Relaxed structures: Cmcm ZrSi2(010) on Cmcm TiSi2(010)

1 cell of ZrSi2(010) on 1 of TiSi2(010), with [001] along [100]; the film is strained by −3.2% and −3.9% in the plane and +3.2% along its normal. The learned potential PET-MAD placed the film on the substrate, for up to three pairs of terminations. DFT then relaxed up to 6 Å on each side of the interface, with the rest of the substrate held and the rest of the film rigid, and the same atoms of each slab alone.

The interface (16 Si, 4 Ti and 4 Zr atoms), relaxed in r2SCAN+rVV10:
24
Lattice="3.5224 0 0 0 3.5634 0 0 0 40.32" pbc="T T F"
Si 3.518 0.892 6.96
Si 1.759 2.679 6.976
Ti 1.759 0.892 8.99
Si 3.52 2.674 9.477
Si 3.522 0.89 11.095
Ti 1.761 2.673 11.714
Si 1.761 0.891 13.677
Si 0 2.673 13.69
Ti 0 0.891 15.662
Si 1.761 2.673 16.29
Si 1.761 0.891 17.822
Ti 0 2.673 18.445
Zr 1.761 0.891 20.492
Si 0 2.672 21.177
Si 1.761 2.672 22.733
Zr 0 0.891 23.636
Si 1.761 0.891 25.815
Si 0 2.672 25.809
Zr 1.761 2.673 27.987
Si 3.522 0.891 28.865
Si 1.76 0.889 30.42
Zr 0 2.669 31.231
Si 0 0.89 33.453
Si 1.759 2.668 33.455

The strained slab of Cmcm ZrSi2(010) alone (8 Si and 4 Zr atoms), relaxed in r2SCAN+rVV10:
12
Lattice="3.5224 0 0 0 3.5634 0 0 0 25.92" pbc="T T F"
Zr 1.761 0.889 6.462
Si 0 2.671 7.038
Si 1.762 2.671 8.64
Zr 0.001 0.889 9.564
Si 1.762 0.89 11.736
Si 0.001 2.672 11.731
Zr 1.762 2.672 13.908
Si 0 0.891 14.787
Si 1.76 0.888 16.341
Zr 0.001 2.668 17.152
Si 0.001 0.89 19.374
Si 1.76 2.667 19.376

The interface (16 Si, 4 Ti and 4 Zr atoms), relaxed in r2SCAN+rVV10:
24
Lattice="3.5224 0 0 0 3.5634 0 0 0 40.32" pbc="T T F"
Ti 3.519 0.891 6.93
Si 1.758 2.673 7.112
Si 1.76 0.889 8.841
Ti 0.001 2.67 9.509
Si 0 0.891 11.462
Si 1.761 2.673 11.47
Ti 1.761 0.891 13.449
Si 0 2.673 14.003
Si 0.001 0.891 15.591
Ti 1.763 2.673 16.195
Si 1.764 0.892 18.178
Si 0.003 2.674 18.189
Zr 0.004 0.894 20.348
Si 1.765 2.675 21.214
Si 0.005 2.676 22.747
Zr 1.766 0.894 23.61
Si 0.005 0.894 25.796
Si 1.766 2.676 25.79
Zr 0.005 2.676 27.967
Si 1.766 0.895 28.846
Si 0.003 0.892 30.4
Zr 1.766 2.672 31.212
Si 1.767 0.894 33.433
Si 0.003 2.671 33.435

The slab of Cmcm TiSi2(010) alone (8 Si and 4 Ti atoms), relaxed in r2SCAN+rVV10:
12
Lattice="3.5224 0 0 0 3.5634 0 0 0 25.6" pbc="T T F"
Ti 3.519 0.891 7.164
Si 1.758 2.673 7.347
Si 1.76 0.889 9.075
Ti 0.001 2.67 9.744
Si 0 0.891 11.697
Si 1.761 2.673 11.704
Ti 1.761 0.891 13.684
Si 0 2.672 14.311
Si 0 0.891 15.954
Ti 1.761 2.672 16.413
Si 1.761 0.891 18.505
Si 0 2.672 18.536

The interface (16 Si, 4 Ti and 4 Zr atoms), relaxed in r2SCAN+rVV10:
24
Lattice="3.5224 0 0 0 3.5634 0 0 0 40.32" pbc="T T F"
Si 1.762 0.889 6.71
Ti 0 2.671 7.301
Si 0.002 0.893 9.253
Si 1.763 2.675 9.275
Ti 1.761 0.891 11.27
Si 0 2.673 11.842
Si 0 0.891 13.419
Ti 1.761 2.672 14.01
Si 1.763 0.891 15.974
Si 0.001 2.672 15.99
Ti 0.002 0.89 17.959
Si 1.763 2.672 18.545
Si 1.764 0.89 20.096
Zr 0.003 2.672 20.989
Si 0.003 0.89 23.16
Si 1.764 2.671 23.164
Zr 1.764 0.89 25.34
Si 0.003 2.672 26.219
Si 1.764 2.672 27.759
Zr 0.003 0.89 28.637
Si 1.761 0.892 30.812
Si 3.518 2.672 30.8
Zr 1.754 2.674 32.949
Si 3.516 0.891 33.66

The slab of Cmcm TiSi2(010) alone (8 Si and 4 Ti atoms), relaxed in r2SCAN+rVV10:
12
Lattice="3.5224 0 0 0 3.5634 0 0 0 25.6" pbc="T T F"
Si 1.762 0.889 6.876
Ti 0 2.671 7.466
Si 0.002 0.893 9.419
Si 1.763 2.675 9.44
Ti 1.761 0.891 11.436
Si 0 2.673 12.008
Si 0 0.891 13.584
Ti 1.761 2.673 14.185
Si 1.761 0.891 16.181
Si 0 2.673 16.181
Ti 0 0.891 18.147
Si 1.761 2.673 18.624

The strained slab of Cmcm ZrSi2(010) alone (8 Si and 4 Zr atoms), relaxed in r2SCAN+rVV10:
12
Lattice="3.5224 0 0 0 3.5634 0 0 0 26.88" pbc="T T F"
Si 1.767 0.89 6.708
Zr 0.006 2.671 7.444
Si 0.005 0.889 9.605
Si 1.766 2.671 9.619
Zr 1.766 0.889 11.791
Si 0.005 2.671 12.67
Si 1.766 2.672 14.21
Zr 0.005 0.889 15.088
Si 1.763 0.892 17.263
Si 3.521 2.672 17.251
Zr 1.756 2.673 19.4
Si 3.518 0.891 20.11
